Relaxed point defects in Te2Ta2O11 (P-1)

Each is one defect in a periodic cell, named by the atoms that it adds and removes. Nearby atoms may have rearranged, and its site needn't be the most stable one. Unless it was free, the lattice is the bulk crystal's, which may come from another functional.

One O vacancy (O87Ta16Te16), relaxed in r2SCAN:
119
Lattice="0.7991 0.0936 -10.5391 -1.3306 10.2987 5.2592 11.7664 10.3234 16.1288" pbc="T T T"
O 1.683 2.367 -7.494
O 0.188 4.489 -6.558
Te 2.063 4.04 -6.347
O 2.204 5.728 -5.192
O 1.05 8.242 -4.777
O 1.422 2.946 -4.719
O -0.189 5.897 -3.936
Te 1.895 1.467 -3.68
Te 1.561 6.676 -3.708
O 3.334 7.33 -3.46
O 1.55 10.247 -2.667
O 2.001 5.096 -2.634
O 1.337 2.407 -2.077
O 0.933 7.617 -2.139
O 4.906 6.031 -1.68
O -0.765 9.687 -1.321
Te 1.527 4.051 -1.082
Te 1.088 9.242 -1.089
O 3.406 3.792 -0.814
O 2.958 8.967 -0.8
Ta 5.161 4.445 -0.671
Ta 4.71 9.631 -0.649
O 7.441 7.479 -0.203
O 1.715 5.681 -0.064
O 1.273 10.816 0.019
O 1.116 3.011 0.492
O 0.626 8.178 0.465
O 5.076 8.25 0.638
O 4.992 10.899 0.841
O 5.487 5.605 0.923
Te 1.548 1.415 1.537
Te 1.09 6.613 1.519
O 2.882 7.256 1.695
O 2.342 12.358 1.852
Ta 4.708 7.022 2.008
O 7.505 9.674 2.021
Ta 4.205 12.28 1.955
O 6.884 6.956 2.432
O 6.386 12.245 2.358
O 1.554 5.132 2.569
O 1.092 10.216 2.629
O 0.515 7.579 3.114
O 4.682 13.822 3.077
O 5.153 8.486 3.246
O 4.072 11.114 3.448
O 4.311 5.746 3.553
Ta 7.332 8.528 3.554
Ta 6.873 13.743 3.552
O 9.194 8.345 3.83
Te 0.656 9.166 4.185
O 2.543 8.95 4.442
Ta 5.211 4.536 4.633
Ta 4.305 9.587 4.608
O 6.58 9.966 4.634
O 6.113 15.17 4.635
O 7.044 7.371 5.038
O 6.572 12.544 4.98
O 0.888 10.783 5.25
O 10.301 9.912 5.578
O 4.681 8.196 5.85
O 4.239 13.337 5.787
O 4.646 10.767 6.154
Ta 6.936 11.124 6.193
Ta 6.421 16.326 6.218
O 5.268 5.614 6.259
O 8.696 11.794 6.397
O 8.206 16.952 6.421
Te 10.563 11.507 6.665
O 12.394 11.016 6.805
O 2.022 12.354 7.009
Ta 4.394 7.038 7.312
O 7.234 9.578 7.267
Ta 3.884 12.192 7.256
O 6.769 14.765 7.287
O 6.593 6.992 7.749
O 6.118 12.082 7.672
O 10.736 13.12 7.728
O 10.106 10.456 8.227
O 9.671 15.611 8.24
O 4.415 13.701 8.403
O 4.827 8.553 8.486
O 3.641 11.048 8.78
Ta 6.595 13.603 8.781
Ta 6.985 8.566 8.88
O 8.836 8.312 9.133
O 8.419 13.445 9.144
Te 10.22 14.082 9.326
Te 9.648 19.257 9.304
O 6.213 10.009 9.924
O 5.833 15.146 9.912
O 6.078 12.602 10.318
O 10.607 12.504 10.394
O 10.147 17.713 10.373
O 9.928 9.878 10.854
O 3.22 13.409 10.867
O 9.533 15.06 10.855
Ta 6.489 11.157 11.501
Ta 6.141 16.36 11.586
O 8.269 11.752 11.669
O 7.901 16.987 11.702
Te 10.139 11.459 11.953
Te 9.757 16.655 11.95
O 11.951 10.952 12.242
O 6.392 14.724 12.516
O 10.293 13.077 13.004
O 9.901 18.268 13.019
O 9.647 10.402 13.498
O 9.245 15.587 13.485
O 7.931 13.45 14.382
Te 9.721 14.043 14.578
Te 9.286 19.219 14.579
O 11.442 14.819 14.803
O 10.178 12.484 15.64
O 9.715 17.664 15.651
O 9.058 15.003 16.117
Te 9.274 16.593 17.211
O 11.108 16.177 17.426
O 9.429 18.209 18.272
O 10.572 19.944 20.069
